Relaxed point defects in YInTe3 (Ama2)

Each is one defect in a periodic cell, named by the atoms that it adds and removes. Nearby atoms may have rearranged, and its site needn't be the most stable one. Unless it was free, the lattice is the bulk crystal's, which may come from another functional.

One Te vacancy (In10Te29Y10, charge +2), relaxed in r2SCAN+rVV10:
49
Lattice="-8.8351 0 7.2406 0 -11.7911 3.6203 13.2526 0 7.2406" pbc="T T T"
Te 1.15 -2.395 1.48
Y 1.092 -7.741 3.603
In 1.102 -2.97 4.167
In -3.277 -2.919 4.178
In 5.468 -2.927 4.193
Te -1.044 -9.48 4.99
Te 3.262 -9.464 4.994
Te -5.504 -1.611 5.322
Te -1.068 -1.599 5.345
Te 3.269 -1.608 5.366
Te 7.683 -1.615 5.355
Te -3.312 -5.461 5.593
Te 5.535 -5.465 5.621
Te 1.104 -5.446 5.611
Y -5.524 -3.969 7.266
Y -1.108 -3.978 7.291
Y 3.302 -3.982 7.307
In -1.753 -8.524 7.392
In 3.979 -8.492 7.396
Y 7.7 -3.932 7.37
In 7.867 -8.906 7.721
In -5.642 -8.882 7.76
Te -3.31 -2.478 8.726
Te 1.094 -2.464 8.71
Te 5.472 -2.4 8.714
Te 9.945 -2.395 8.725
Te 9.962 -10.272 8.939
Te -3.37 -10.202 8.858
Te 5.594 -10.176 8.855
Te -0.991 -6.524 9.157
Te 3.226 -6.508 9.186
Te -5.51 -6.403 9.176
Te 7.737 -6.444 9.171
Te 12.127 -6.415 9.153
Y -3.325 -7.838 10.863
Y 5.554 -7.83 10.929
Y 9.949 -7.849 10.855
Y 1.122 -7.688 11.143
In 5.521 -2.923 11.41
In 1.089 -2.845 11.42
Te -1.08 -9.406 12.236
Te 3.309 -9.4 12.286
Te 7.748 -9.404 12.305
Te 3.325 -1.583 12.578
Te 5.494 -5.404 12.82
Te 1.095 -5.335 12.889
Y 3.351 -3.904 14.571
In 3.304 -8.921 15.015
Te 5.491 -10.232 16.222

One Te vacancy (In10Te29Y10), relaxed in r2SCAN+rVV10:
49
Lattice="-8.8351 0 7.2406 0 -11.7911 3.6203 13.2526 0 7.2406" pbc="T T T"
Te 1.036 -2.388 1.497
Y 1.093 -7.779 3.681
In -3.342 -2.856 4.161
In 1.1 -2.933 4.195
In 5.561 -2.864 4.214
Te -1.119 -9.298 5.093
Te 3.296 -9.303 5.122
Te 7.896 -1.669 5.098
Te -5.548 -1.564 5.34
Te 3.29 -1.639 5.435
Te -3.465 -5.391 5.523
Te -1.092 -1.652 5.455
Te 5.623 -5.419 5.567
Te 1.116 -5.382 5.706
Y -1.315 -4.162 7.179
Y 3.518 -4.115 7.224
Y 7.858 -3.87 7.188
Y -5.615 -3.919 7.328
In -5.544 -8.855 7.8
In -1.084 -8.857 7.804
In 3.347 -8.866 7.84
In 7.736 -8.845 7.772
Te -3.292 -2.491 8.716
Te 5.544 -2.456 8.675
Te 9.991 -2.328 8.706
Te -3.314 -10.197 8.921
Te 9.956 -10.198 8.9
Te 1.116 -10.177 8.972
Te 5.559 -10.209 8.967
Te -5.515 -6.368 9.23
Te -1.08 -6.389 9.246
Te 7.712 -6.361 9.157
Te 12.162 -6.335 9.214
Te 3.283 -6.374 9.26
In 1.141 -3.204 10.64
Y 9.934 -7.831 10.816
Y -3.321 -7.861 10.888
Y 5.552 -7.8 10.894
Y 1.114 -7.824 11.008
In 5.499 -2.905 11.406
Te -1.125 -9.406 12.319
Te 3.365 -9.365 12.339
Te 7.745 -9.325 12.332
Te 3.198 -1.692 12.371
Te 5.536 -5.395 12.839
Te 1.113 -5.432 12.854
Y 3.267 -3.924 14.407
In 3.331 -8.816 15.036
Te 5.513 -10.169 16.226

One Te vacancy (In10Te29Y10, charge -2), relaxed in r2SCAN+rVV10:
49
Lattice="-8.8351 0 7.2406 0 -11.7911 3.6203 13.2526 0 7.2406" pbc="T T T"
Te 1.077 -2.507 1.417
Y 1.119 -7.913 3.729
In -3.313 -2.908 4.12
In 1.101 -2.917 4.146
In 5.497 -2.871 4.116
Te -1.089 -9.139 5.336
Te 3.341 -9.117 5.33
Te -5.545 -1.619 5.277
Te -1.101 -1.566 5.285
Te 7.755 -1.618 5.269
Te 3.281 -1.527 5.292
Te -3.301 -5.383 5.524
Te 5.451 -5.339 5.523
Te 1.099 -5.371 5.557
Y 7.719 -4.027 7.195
Y -5.498 -3.997 7.261
Y -1.103 -4.009 7.29
Y 3.291 -3.959 7.286
In 7.754 -8.854 7.679
In -5.502 -8.869 7.768
In -0.7 -9.118 8.22
In 2.892 -9.096 8.187
Te 9.948 -2.5 8.634
Te -3.332 -2.381 8.643
Te 1.078 -2.358 8.649
Te 5.565 -2.42 8.649
Te 9.966 -10.195 8.853
Te 5.597 -10.149 8.874
Te -3.359 -10.181 8.957
Te -5.569 -6.395 9.207
Te 7.818 -6.39 9.162
Te 12.177 -6.436 9.188
Te -1.21 -6.201 9.314
Te 3.377 -6.17 9.296
Y 1.102 -7.844 10.551
Y 5.523 -7.801 10.765
Y 10.007 -7.907 10.912
Y -3.341 -7.844 10.889
In 1.089 -3.018 11.325
In 5.521 -2.985 11.345
Te -1.029 -9.341 12.2
Te 3.271 -9.315 12.184
Te 7.7 -9.321 12.291
Te 3.3 -1.68 12.508
Te 1.087 -5.483 12.73
Te 5.574 -5.44 12.801
Y 3.302 -4.071 14.454
In 3.321 -8.871 14.915
Te 5.5 -10.192 16.126

One Te vacancy (In10Te29Y10, charge -1, atomic moments summing to 0.6 μB), relaxed in r2SCAN+rVV10:
49
Lattice="-8.8351 0 7.2406 0 -11.7911 3.6203 13.2526 0 7.2406" pbc="T T T"
Te 1.103 -2.479 1.423
Y 1.121 -7.906 3.668
In 1.1 -2.952 4.138
In -3.307 -2.902 4.127
In 5.489 -2.849 4.132
Te -1.059 -9.237 5.263
Te 3.316 -9.228 5.251
Te -5.524 -1.601 5.295
Te -1.082 -1.577 5.284
Te 7.73 -1.591 5.301
Te 3.258 -1.544 5.301
Te -3.303 -5.387 5.525
Te 5.475 -5.336 5.524
Te 1.098 -5.41 5.557
Y 7.705 -3.999 7.239
Y -5.497 -3.994 7.258
Y -1.099 -3.995 7.264
Y 3.283 -3.965 7.268
In 7.696 -8.897 7.725
In -5.436 -8.897 7.764
In -0.638 -9.003 8.079
In 2.827 -9.007 8.05
Te 9.94 -2.469 8.65
Te -3.317 -2.405 8.655
Te 1.08 -2.379 8.651
Te 5.528 -2.437 8.673
Te -3.223 -10.161 8.946
Te 5.457 -10.153 8.876
Te 9.94 -10.21 8.884
Te -5.543 -6.411 9.188
Te 7.799 -6.417 9.159
Te 12.164 -6.443 9.173
Te 3.346 -6.265 9.243
Te -1.171 -6.278 9.265
Y 1.098 -7.755 10.733
Y 5.534 -7.809 10.804
Y 10.003 -7.892 10.919
Y -3.343 -7.833 10.909
In 1.083 -2.946 11.345
In 5.525 -2.948 11.377
Te -1.05 -9.338 12.236
Te 3.274 -9.329 12.203
Te 7.721 -9.351 12.286
Te 3.303 -1.641 12.535
Te 1.088 -5.421 12.76
Te 5.551 -5.422 12.801
Y 3.316 -4.028 14.487
In 3.31 -8.903 14.94
Te 5.537 -10.21 16.101

One Te vacancy (In10Te29Y10, charge +1, atomic moments summing to 0.5 μB), relaxed in r2SCAN+rVV10:
49
Lattice="-8.8351 0 7.2406 0 -11.7911 3.6203 13.2526 0 7.2406" pbc="T T T"
Te 1.075 -2.327 1.491
Y 1.109 -7.817 3.66
In 5.543 -2.9 4.146
In -3.347 -2.814 4.139
In 1.098 -2.93 4.177
Te -1.096 -9.351 5.072
Te 3.31 -9.322 5.107
Te 7.778 -1.598 5.234
Te -5.559 -1.551 5.33
Te -3.562 -5.386 5.425
Te 3.308 -1.671 5.415
Te 5.759 -5.433 5.49
Te -1.087 -1.662 5.451
Te 1.108 -5.395 5.657
Y -1.389 -4.243 7.055
Y 3.592 -4.22 7.075
Y -5.616 -3.914 7.323
Y 7.837 -3.889 7.32
In -5.529 -8.856 7.77
In -1.072 -8.873 7.776
In 7.725 -8.861 7.754
In 3.322 -8.841 7.816
Te -3.244 -2.488 8.666
Te 5.462 -2.481 8.67
Te 9.985 -2.252 8.691
Te -3.304 -10.216 8.88
Te 9.957 -10.206 8.868
Te 1.123 -10.176 8.968
Te 5.53 -10.176 8.953
Te -5.514 -6.372 9.207
Te -1.084 -6.38 9.201
Te 7.727 -6.386 9.168
Te 12.155 -6.35 9.234
Te 3.281 -6.334 9.244
Y -3.322 -7.89 10.843
Y 9.943 -7.888 10.829
Y 5.542 -7.791 10.901
Y 1.104 -7.805 10.959
In 1.117 -3.05 11.267
In 5.536 -2.943 11.393
Te -1.113 -9.384 12.297
Te 7.728 -9.355 12.311
Te 3.339 -9.335 12.318
Te 3.299 -1.618 12.471
Te 1.131 -5.439 12.948
Te 5.493 -5.386 12.858
Y 3.302 -3.919 14.532
In 3.331 -8.814 15.015
Te 5.519 -10.169 16.184

One Te vacancy (In10Te29Y10, charge +2), relaxed in HSE06:
49
Lattice="-8.8351 0 7.2406 0 -11.7911 3.6203 13.2526 0 7.2406" pbc="T T T"
Te 1.15 -2.443 1.47
Y 1.098 -7.718 3.599
In -3.29 -2.909 4.173
In 1.1 -2.945 4.163
In 5.476 -2.918 4.191
Te -1.049 -9.45 4.982
Te 3.276 -9.438 4.986
Te -5.512 -1.623 5.335
Te -1.082 -1.622 5.353
Te 3.281 -1.623 5.362
Te 7.686 -1.623 5.366
Te -3.303 -5.433 5.582
Te 1.099 -5.411 5.598
Te 5.528 -5.438 5.613
Y -5.522 -3.991 7.258
Y -1.113 -3.984 7.282
Y 3.308 -3.989 7.289
In -1.743 -8.546 7.412
In 3.973 -8.512 7.409
Y 7.694 -3.956 7.355
In 7.869 -8.918 7.722
In -5.646 -8.894 7.76
Te -3.318 -2.524 8.727
Te 1.099 -2.502 8.704
Te 9.938 -2.457 8.712
Te 5.481 -2.448 8.71
Te -3.381 -10.179 8.896
Te 5.603 -10.159 8.875
Te 9.97 -10.254 8.958
Te 12.122 -6.439 9.135
Te -0.99 -6.536 9.15
Te 3.224 -6.524 9.175
Te 7.736 -6.465 9.15
Te -5.496 -6.426 9.161
Y -3.32 -7.806 10.876
Y 5.563 -7.81 10.934
Y 9.944 -7.823 10.858
Y 1.118 -7.66 11.171
In 5.518 -2.914 11.41
In 1.086 -2.836 11.415
Te -1.09 -9.378 12.244
Te 3.314 -9.371 12.282
Te 7.752 -9.37 12.307
Te 3.318 -1.59 12.581
Te 5.494 -5.389 12.814
Te 1.094 -5.311 12.89
Y 3.352 -3.927 14.561
In 3.309 -8.937 15.011
Te 5.489 -10.218 16.247

One Te vacancy (In10Te29Y10, charge +1, atomic moments summing to 0.6 μB), relaxed in HSE06:
49
Lattice="-8.8351 0 7.2406 0 -11.7911 3.6203 13.2526 0 7.2406" pbc="T T T"
Te 1.14 -2.471 1.482
Y 1.128 -7.761 3.614
In -3.292 -2.912 4.186
In 1.106 -2.943 4.185
In 5.478 -2.878 4.191
Te 3.16 -9.502 5.003
Te -1.077 -9.42 5.007
Te -5.519 -1.641 5.35
Te -1.086 -1.625 5.368
Te 3.269 -1.617 5.396
Te 7.705 -1.6 5.383
Te -3.297 -5.432 5.586
Te 1.087 -5.412 5.603
Te 5.509 -5.407 5.595
In 4.393 -8.17 7.14
Y -5.52 -4.015 7.281
Y -1.113 -3.994 7.308
Y 3.289 -4.012 7.335
In -1.735 -8.524 7.449
Y 7.687 -3.957 7.354
In 7.87 -9.008 7.757
In -5.625 -8.883 7.765
Te -3.326 -2.497 8.711
Te 1.085 -2.468 8.712
Te 9.948 -2.484 8.719
Te 5.479 -2.448 8.721
Te 5.556 -10.133 8.835
Te -3.373 -10.18 8.901
Te 10.017 -10.274 8.98
Te 7.743 -6.486 9.115
Te 12.137 -6.474 9.122
Te -1.087 -6.516 9.215
Te 3.178 -6.509 9.167
Te -5.475 -6.431 9.198
Y 5.506 -7.808 10.848
Y 9.934 -7.824 10.848
Y -3.412 -7.902 11.013
Y 1.12 -7.65 11.117
In 5.521 -2.943 11.417
In 1.083 -2.844 11.423
Te 3.294 -9.386 12.226
Te -1.063 -9.384 12.255
Te 7.708 -9.32 12.301
Te 3.326 -1.619 12.596
Te 5.513 -5.411 12.815
Te 1.077 -5.317 12.888
Y 3.356 -3.972 14.563
In 3.316 -8.959 14.958
Te 5.486 -10.215 16.211

One Te vacancy (In10Te29Y10), relaxed in HSE06:
49
Lattice="-8.8351 0 7.2406 0 -11.7911 3.6203 13.2526 0 7.2406" pbc="T T T"
Te 1.141 -2.488 1.442
Y 1.128 -7.883 3.595
In 1.102 -2.984 4.14
In -3.308 -2.882 4.144
In 5.5 -2.858 4.154
Te -1.033 -9.309 5.134
Te 3.299 -9.311 5.127
Te -5.512 -1.6 5.34
Te -1.068 -1.625 5.31
Te 3.263 -1.612 5.322
Te 7.703 -1.576 5.35
Te -3.29 -5.369 5.525
Te 5.504 -5.339 5.539
Te 1.102 -5.439 5.552
Y -5.498 -4.018 7.251
Y -1.081 -4.008 7.268
Y 3.279 -4 7.267
Y 7.677 -3.971 7.305
In -5.35 -8.938 7.748
In 2.734 -8.935 7.846
In 7.604 -8.925 7.765
In -0.529 -8.939 7.86
Te -3.301 -2.496 8.678
Te 5.476 -2.466 8.699
Te 9.935 -2.477 8.674
Te 1.096 -2.421 8.665
Te 9.888 -10.196 8.91
Te -3.035 -10.124 8.911
Te 5.259 -10.121 8.861
Te 12.158 -6.46 9.144
Te -5.494 -6.455 9.154
Te -1.085 -6.419 9.196
Te 3.258 -6.403 9.189
Te 7.753 -6.446 9.167
Y 5.51 -7.804 10.846
Y -3.324 -7.816 10.909
Y 9.992 -7.845 10.905
Y 1.088 -7.606 10.985
In 5.523 -2.892 11.409
In 1.079 -2.835 11.375
Te 3.259 -9.306 12.235
Te -1.068 -9.3 12.276
Te 7.734 -9.327 12.271
Te 3.31 -1.598 12.581
Te 5.516 -5.38 12.782
Te 1.081 -5.294 12.836
Y 3.34 -3.984 14.532
In 3.3 -8.943 14.974
Te 5.589 -10.214 16.067

One Te vacancy (In10Te29Y10, charge -1, atomic moments summing to 0.6 μB), relaxed in HSE06:
49
Lattice="-8.8351 0 7.2406 0 -11.7911 3.6203 13.2526 0 7.2406" pbc="T T T"
Te 1.097 -2.516 1.419
Y 1.122 -7.891 3.668
In -3.32 -2.89 4.122
In 1.094 -2.933 4.135
In 5.5 -2.841 4.125
Te 3.317 -9.189 5.238
Te -1.053 -9.201 5.251
Te -5.533 -1.616 5.311
Te -1.099 -1.607 5.301
Te 3.272 -1.578 5.31
Te 7.734 -1.603 5.313
Te -3.296 -5.363 5.516
Te 1.098 -5.385 5.538
Te 5.469 -5.314 5.513
Y 7.709 -4.018 7.233
Y -5.503 -4.014 7.257
Y -1.095 -4.012 7.276
Y 3.283 -3.984 7.274
In 7.698 -8.905 7.727
In -5.433 -8.909 7.772
In 2.843 -9.011 8.036
In -0.651 -9.01 8.067
Te 9.945 -2.512 8.642
Te -3.322 -2.444 8.65
Te 5.532 -2.474 8.669
Te 1.086 -2.404 8.656
Te 9.934 -10.201 8.89
Te 5.465 -10.14 8.895
Te -3.226 -10.153 8.973
Te 12.166 -6.46 9.161
Te -5.543 -6.43 9.183
Te 7.803 -6.432 9.155
Te 3.339 -6.282 9.244
Te -1.167 -6.297 9.269
Y 1.099 -7.737 10.727
Y 5.531 -7.792 10.801
Y 10.007 -7.875 10.918
Y -3.34 -7.815 10.907
In 1.079 -2.942 11.348
In 5.521 -2.94 11.374
Te -1.046 -9.291 12.237
Te 3.273 -9.282 12.211
Te 7.719 -9.302 12.294
Te 3.299 -1.658 12.54
Te 1.085 -5.409 12.75
Te 5.55 -5.406 12.786
Y 3.314 -4.051 14.477
In 3.31 -8.916 14.947
Te 5.539 -10.2 16.107

One Te vacancy (In10Te29Y10, charge -2), relaxed in HSE06:
49
Lattice="-8.8351 0 7.2406 0 -11.7911 3.6203 13.2526 0 7.2406" pbc="T T T"
Te 1.075 -2.539 1.408
Y 1.122 -7.9 3.73
In -3.324 -2.894 4.115
In 1.094 -2.9 4.137
In 5.509 -2.859 4.111
Te -1.086 -9.101 5.32
Te 3.345 -9.073 5.318
Te -5.549 -1.629 5.296
Te -1.115 -1.598 5.307
Te 3.291 -1.566 5.302
Te 7.758 -1.626 5.283
Te -3.294 -5.359 5.51
Te 1.097 -5.345 5.538
Te 5.442 -5.315 5.51
Y 7.727 -4.045 7.189
Y -5.502 -4.017 7.259
Y -1.105 -4.03 7.307
Y 3.288 -3.98 7.298
In 7.757 -8.869 7.681
In -5.499 -8.882 7.779
In -0.722 -9.127 8.208
In 2.917 -9.106 8.174
Te 5.571 -2.457 8.646
Te 9.949 -2.53 8.629
Te -3.34 -2.412 8.64
Te 1.077 -2.387 8.651
Te 9.963 -10.186 8.862
Te 5.615 -10.146 8.9
Te -3.371 -10.183 8.985
Te 12.18 -6.454 9.182
Te -5.576 -6.412 9.2
Te 7.826 -6.413 9.15
Te -1.204 -6.215 9.331
Te 3.37 -6.183 9.305
Y 1.105 -7.837 10.532
Y 5.523 -7.784 10.759
Y 10.012 -7.891 10.913
Y -3.342 -7.825 10.881
In 1.083 -3.015 11.326
In 5.521 -2.975 11.343
Te -1.026 -9.284 12.199
Te 3.269 -9.263 12.19
Te 7.699 -9.269 12.301
Te 3.297 -1.699 12.515
Te 1.086 -5.475 12.708
Te 5.571 -5.422 12.786
Y 3.295 -4.094 14.448
In 3.32 -8.884 14.921
Te 5.501 -10.18 16.131

One interstitial H atom (HIn10Te30Y10, charge +1), loosely relaxed in r2SCAN+rVV10:
51
Lattice="-8.8351 0 7.2406 0 -11.7911 3.6203 13.2526 0 7.2406" pbc="T T T"
Te 1.093 -2.334 1.462
Y 1.114 -7.825 3.635
In -3.345 -2.856 4.135
In 1.09 -2.929 4.146
In 5.513 -2.908 4.111
Te -1.096 -9.373 5.043
Te 3.319 -9.357 5.059
Te -5.552 -1.555 5.305
Te 3.298 -1.612 5.335
Te 7.679 -1.528 5.318
Te -1.098 -1.604 5.355
Te -3.48 -5.392 5.473
Te 5.681 -5.406 5.493
Te 1.092 -5.4 5.567
Y -1.305 -4.095 7.111
Y 3.492 -4.092 7.106
Y -5.587 -3.925 7.287
Y 7.764 -3.912 7.329
In -5.515 -8.854 7.748
In -1.091 -8.87 7.74
In 7.722 -8.844 7.745
In 3.313 -8.85 7.758
H 1.077 -1.226 8.63
Te -3.304 -2.404 8.651
Te 5.474 -2.406 8.664
Te 9.957 -2.311 8.681
Te 1.096 -2.924 8.812
Te -3.304 -10.205 8.884
Te 1.113 -10.175 8.926
Te 5.521 -10.162 8.922
Te 9.942 -10.19 8.871
Te -5.518 -6.373 9.176
Te -1.103 -6.38 9.155
Te 3.312 -6.357 9.176
Te 7.733 -6.375 9.179
Te 12.151 -6.357 9.214
Y -3.32 -7.857 10.838
Y 9.944 -7.862 10.851
Y 1.108 -7.79 10.876
Y 5.537 -7.796 10.89
In 5.527 -2.922 11.368
In 1.102 -2.869 11.644
Te 7.727 -9.362 12.289
Te -1.093 -9.345 12.283
Te 3.312 -9.319 12.299
Te 3.358 -1.532 12.565
Te 5.482 -5.37 12.818
Te 1.115 -5.398 12.891
Y 3.325 -3.928 14.558
In 3.322 -8.823 15.003
Te 5.526 -10.172 16.143

One interstitial H atom (HIn10Te30Y10, charge -1), relaxed in r2SCAN+rVV10:
51
Lattice="-8.8351 0 7.2406 0 -11.7911 3.6203 13.2526 0 7.2406" pbc="T T T"
Te 1.016 -2.438 1.429
Y 1.072 -7.797 3.71
In 1.048 -2.954 4.126
In 5.512 -3.001 4.215
In -3.409 -2.919 4.167
Te 3.253 -9.412 5.098
Te -1.177 -9.329 5.06
Te 3.254 -1.535 5.124
Te 7.735 -1.519 5.162
Te -1.152 -1.615 5.282
Te 5.501 -5.578 5.489
Te -5.495 -1.567 5.521
Te -3.348 -5.385 5.615
Te 1.182 -5.373 5.615
H 5.498 -3.015 6.624
Y 3.593 -3.785 7.164
Y 7.386 -3.783 7.181
Y -1.068 -3.952 7.272
Y -5.541 -3.985 7.367
In -1.115 -8.857 7.764
In -5.569 -8.842 7.761
In 3.281 -8.825 7.792
In 7.68 -8.799 7.779
Te 1.184 -2.434 8.622
Te -3.299 -2.487 8.728
Te 9.766 -2.431 8.713
Te -3.347 -10.238 8.837
Te 9.901 -10.127 8.935
Te 1.08 -10.153 8.972
Te 5.489 -10.127 8.971
Te 3.246 -6.31 9.125
Te 7.7 -6.303 9.141
Te 5.489 -2.495 9.094
Te -1.189 -6.396 9.181
Te -5.532 -6.419 9.255
Te 12.114 -6.347 9.268
Y 5.471 -7.663 10.844
Y -3.339 -7.955 10.867
Y 9.86 -7.751 10.89
Y 1.074 -7.715 10.896
In 1.111 -2.89 11.33
In 5.482 -2.893 11.759
Te -1.078 -9.372 12.325
Te 7.638 -9.272 12.289
Te 3.294 -9.233 12.316
Te 3.192 -1.547 12.7
Te 0.955 -5.322 12.826
Te 5.453 -5.451 12.999
Y 3.151 -3.953 14.564
In 3.276 -8.794 15.031
Te 5.475 -10.153 16.176

One interstitial H atom (HIn10Te30Y10, atomic moments summing to 0.6 μB), loosely relaxed in r2SCAN+rVV10:
51
Lattice="-8.8351 0 7.2406 0 -11.7911 3.6203 13.2526 0 7.2406" pbc="T T T"
Te 1.083 -2.316 1.415
Y 1.115 -7.806 3.655
In -3.33 -2.855 4.105
In 1.106 -2.918 4.117
In 5.531 -2.916 4.075
Te -1.095 -9.378 5.049
Te 3.316 -9.36 5.068
Te -5.542 -1.571 5.301
Te 3.315 -1.633 5.342
Te 7.696 -1.551 5.323
Te -1.094 -1.623 5.361
Te -3.478 -5.394 5.483
Te 5.677 -5.419 5.515
Te 1.09 -5.4 5.579
Y -1.307 -4.095 7.116
Y 3.487 -4.095 7.111
Y -5.584 -3.915 7.28
Y 7.752 -3.905 7.317
In -1.099 -8.877 7.752
In 3.312 -8.852 7.772
In -5.519 -8.85 7.757
In 7.718 -8.842 7.753
Te -3.316 -2.387 8.593
Te 5.459 -2.386 8.61
Te 9.939 -2.3 8.635
H 1.086 -1.21 8.654
Te 1.082 -2.91 8.75
Te -3.315 -10.204 8.905
Te 1.109 -10.177 8.943
Te 5.519 -10.16 8.942
Te 9.938 -10.184 8.885
Te -5.516 -6.372 9.19
Te -1.105 -6.388 9.171
Te 3.314 -6.365 9.198
Te 7.735 -6.376 9.189
Te 12.149 -6.354 9.225
Y -3.318 -7.844 10.862
Y 1.108 -7.786 10.896
Y 5.541 -7.78 10.914
Y 9.948 -7.848 10.867
In 5.542 -2.931 11.33
In 1.111 -2.884 11.604
Te -1.096 -9.363 12.29
Te 7.73 -9.368 12.296
Te 3.313 -9.33 12.305
Te 3.36 -1.557 12.555
Te 5.482 -5.378 12.842
Te 1.114 -5.404 12.896
Y 3.32 -3.915 14.551
In 3.319 -8.818 15.012
Te 5.521 -10.165 16.161

One interstitial H atom (HIn10Te30Y10, charge +1), loosely relaxed in HSE06:
51
Lattice="-8.8351 0 7.2406 0 -11.7911 3.6203 13.2526 0 7.2406" pbc="T T T"
Te 1.095 -2.384 1.456
Y 1.118 -7.799 3.633
In 1.09 -2.9 4.147
In 5.524 -2.896 4.111
In -3.346 -2.838 4.133
Te -1.086 -9.321 5.048
Te 3.32 -9.303 5.06
Te -5.553 -1.575 5.317
Te 3.313 -1.629 5.34
Te 7.678 -1.544 5.347
Te -1.108 -1.618 5.369
Te -3.478 -5.365 5.455
Te 5.683 -5.381 5.482
Te 1.088 -5.363 5.56
Y -1.303 -4.109 7.109
Y 3.485 -4.105 7.102
Y -5.582 -3.951 7.279
Y 7.76 -3.934 7.329
In -5.515 -8.874 7.741
In -1.087 -8.893 7.748
In 7.726 -8.86 7.749
In 3.313 -8.874 7.763
Te -3.309 -2.451 8.649
H 1.051 -1.254 8.641
Te 5.476 -2.456 8.666
Te 9.958 -2.358 8.674
Te 1.086 -2.894 8.797
Te -3.306 -10.188 8.902
Te 9.943 -10.176 8.893
Te 5.526 -10.146 8.941
Te 1.115 -10.167 8.951
Te -1.094 -6.401 9.143
Te -5.516 -6.405 9.156
Te 3.304 -6.379 9.159
Te 7.737 -6.401 9.17
Te 12.151 -6.39 9.194
Y -3.316 -7.833 10.835
Y 1.107 -7.776 10.876
Y 5.534 -7.774 10.884
Y 9.949 -7.842 10.852
In 5.522 -2.915 11.373
In 1.098 -2.855 11.629
Te -1.097 -9.302 12.286
Te 3.316 -9.278 12.296
Te 7.727 -9.321 12.282
Te 3.356 -1.557 12.589
Te 5.481 -5.355 12.809
Te 1.113 -5.373 12.875
Y 3.326 -3.951 14.557
In 3.321 -8.846 15.001
Te 5.525 -10.152 16.162

One interstitial H atom (HIn10Te30Y10, atomic moments summing to 0.6 μB), loosely relaxed in HSE06:
51
Lattice="-8.8351 0 7.2406 0 -11.7911 3.6203 13.2526 0 7.2406" pbc="T T T"
Te 1.082 -2.375 1.404
Y 1.118 -7.778 3.653
In 1.106 -2.898 4.116
In 5.538 -2.906 4.068
In -3.329 -2.848 4.1
Te -1.082 -9.317 5.062
Te 3.317 -9.303 5.078
Te 3.326 -1.653 5.346
Te -5.536 -1.592 5.316
Te 7.697 -1.574 5.346
Te -1.1 -1.64 5.366
Te -3.475 -5.377 5.468
Te 5.672 -5.397 5.498
Te 1.084 -5.368 5.574
Y -1.31 -4.1 7.108
Y 3.478 -4.105 7.099
Y -5.576 -3.937 7.263
Y 7.741 -3.929 7.304
In -5.517 -8.865 7.767
In -1.097 -8.893 7.767
In 3.31 -8.871 7.784
In 7.721 -8.859 7.769
Te -3.32 -2.42 8.579
Te 5.456 -2.435 8.604
Te 9.932 -2.35 8.62
H 1.056 -1.247 8.647
Te 1.073 -2.895 8.739
Te -3.312 -10.191 8.927
Te 9.941 -10.176 8.913
Te 1.109 -10.171 8.966
Te 5.521 -10.148 8.963
Te -5.511 -6.399 9.175
Te -1.098 -6.408 9.158
Te 3.308 -6.385 9.18
Te 7.739 -6.402 9.182
Te 12.153 -6.384 9.204
Y -3.315 -7.822 10.86
Y 1.108 -7.769 10.892
Y 5.54 -7.76 10.91
Y 9.951 -7.826 10.87
In 5.542 -2.915 11.331
In 1.112 -2.874 11.598
Te -1.093 -9.31 12.303
Te 3.317 -9.28 12.314
Te 7.734 -9.318 12.306
Te 3.362 -1.577 12.576
Te 5.484 -5.356 12.822
Te 1.11 -5.388 12.881
Y 3.315 -3.936 14.538
In 3.318 -8.839 15.021
Te 5.523 -10.149 16.184

One interstitial H atom (HIn10Te30Y10, charge -1), relaxed in HSE06:
51
Lattice="-8.8351 0 7.2406 0 -11.7911 3.6203 13.2526 0 7.2406" pbc="T T T"
Te 1.014 -2.484 1.424
Y 1.074 -7.774 3.712
In 1.041 -2.944 4.126
In 5.514 -2.991 4.198
In -3.413 -2.908 4.169
Te 3.257 -9.364 5.099
Te -1.175 -9.291 5.066
Te 3.258 -1.563 5.142
Te 7.735 -1.54 5.17
Te -1.157 -1.632 5.3
Te 5.502 -5.548 5.481
Te -5.495 -1.576 5.533
Te -3.348 -5.367 5.605
Te 1.189 -5.35 5.606
H 5.473 -3.004 6.641
Y 3.589 -3.802 7.176
Y 7.392 -3.795 7.183
Y -1.064 -3.975 7.272
Y -5.545 -4.005 7.356
In -5.565 -8.859 7.763
In -1.119 -8.873 7.771
In 3.282 -8.832 7.795
In 7.682 -8.808 7.783
Te 1.184 -2.472 8.623
Te -3.304 -2.531 8.712
Te 9.765 -2.476 8.716
Te -3.349 -10.245 8.845
Te 9.898 -10.122 8.948
Te 1.08 -10.133 8.987
Te 5.49 -10.108 8.985
Te 3.246 -6.329 9.11
Te 7.703 -6.319 9.125
Te 5.496 -2.528 9.079
Te -5.532 -6.441 9.239
Te -1.184 -6.417 9.176
Te 12.121 -6.366 9.252
Y 5.472 -7.644 10.841
Y -3.334 -7.94 10.861
Y 1.082 -7.691 10.895
Y 9.862 -7.735 10.886
In 1.111 -2.886 11.329
In 5.479 -2.876 11.748
Te -1.068 -9.319 12.326
Te 3.297 -9.193 12.322
Te 7.639 -9.235 12.292
Te 3.187 -1.559 12.711
Te 0.945 -5.304 12.819
Te 5.448 -5.425 12.988
Y 3.145 -3.972 14.557
In 3.274 -8.81 15.036
Te 5.479 -10.136 16.192
